Relaxed crystal structures

CoZn (P4/mmm), relaxed in r2SCAN:
{"group": "P4/mmm", "cell": {"a": 2.513, "c": 3.815}, "sites": [["Co", "1a", 0, 0, 0], ["Zn", "1d", 0.5, 0.5, 0.5]]}

MnCo (P4/nmm), relaxed in r2SCAN:
{"group": "P4/nmm", "origin": 2, "cell": {"a": 2.913, "c": 5.799}, "sites": [["Co", "2c", 0.25, 0.25, 0.1099], ["Mn", "2c", 0.25, 0.25, 0.6316]]}

MnCo (Cmmm), relaxed in r2SCAN:
{"group": "Cmmm", "cell": {"a": 4.127, "b": 14.224, "c": 4.127}, "sites": [["Mn", "2a", 0, 0, 0], ["Co", "2c", 0.5, 0, 0.5], ["Co", "4i", 0, 0.4035, 0], ["Co", "4j", 0, 0.0964, 0.5], ["Mn", "4i", 0, 0.1969, 0], ["Mn", "4j", 0, 0.3031, 0.5]]}

MnCo (P4/mmm), relaxed in r2SCAN:
{"group": "P4/mmm", "cell": {"a": 2.943, "c": 11.246}, "sites": [["Co", "1a", 0, 0, 0], ["Co", "2h", 0.5, 0.5, 0.1172], ["Mn", "2g", 0, 0, 0.2429], ["Mn", "2h", 0.5, 0.5, 0.377], ["Co", "1b", 0, 0, 0.5]]}

MnCo (P4mm), relaxed in r2SCAN:
{"group": "P4mm", "cell": {"a": 2.929, "c": 22.831}, "sites": [["Co", "1a", 0, 0, 0], ["Mn", "1b", 0.5, 0.5, 0.0607], ["Mn", "1a", 0, 0, 0.127], ["Co", "1b", 0.5, 0.5, 0.1892], ["Co", "1a", 0, 0, 0.2471], ["Co", "1b", 0.5, 0.5, 0.3051], ["Mn", "1a", 0, 0, 0.3673], ["Mn", "1b", 0.5, 0.5, 0.4338], ["Co", "1a", 0, 0, 0.499], ["Co", "1b", 0.5, 0.5, 0.5546], ["Mn", "1a", 0, 0, 0.62], ["Mn", "1b", 0.5, 0.5, 0.6866], ["Co", "1a", 0, 0, 0.7521], ["Co", "1b", 0.5, 0.5, 0.8076], ["Mn", "1a", 0, 0, 0.873], ["Mn", "1b", 0.5, 0.5, 0.9391]]}

MnCo (Cmmm), relaxed in r2SCAN:
{"group": "Cmmm", "cell": {"a": 4.125, "b": 37.401, "c": 4.125}, "sites": [["Mn", "2a", 0, 0, 0], ["Co", "2c", 0.5, 0, 0.5], ["Co", "4j", 0, 0.0367, 0.5], ["Co", "4i", 0, 0.4633, 0], ["Mn", "4i", 0, 0.0749, 0], ["Mn", "4j", 0, 0.425, 0.5], ["Mn", "4j", 0, 0.1154, 0.5], ["Mn", "4i", 0, 0.3846, 0], ["Co", "4i", 0, 0.1554, 0], ["Co", "4j", 0, 0.3445, 0.5], ["Co", "4j", 0, 0.1894, 0.5], ["Co", "4i", 0, 0.3106, 0], ["Mn", "4i", 0, 0.2296, 0], ["Mn", "4j", 0, 0.2704, 0.5]]}

MnCo (P4/mmm), relaxed in r2SCAN:
{"group": "P4/mmm", "cell": {"a": 2.93, "c": 22.806}, "sites": [["Co", "1a", 0, 0, 0], ["Mn", "2h", 0.5, 0.5, 0.0608], ["Mn", "2g", 0, 0, 0.1271], ["Co", "2h", 0.5, 0.5, 0.1925], ["Co", "2g", 0, 0, 0.2481], ["Mn", "2h", 0.5, 0.5, 0.3133], ["Mn", "2g", 0, 0, 0.3799], ["Co", "2h", 0.5, 0.5, 0.442], ["Co", "1b", 0, 0, 0.5]]}
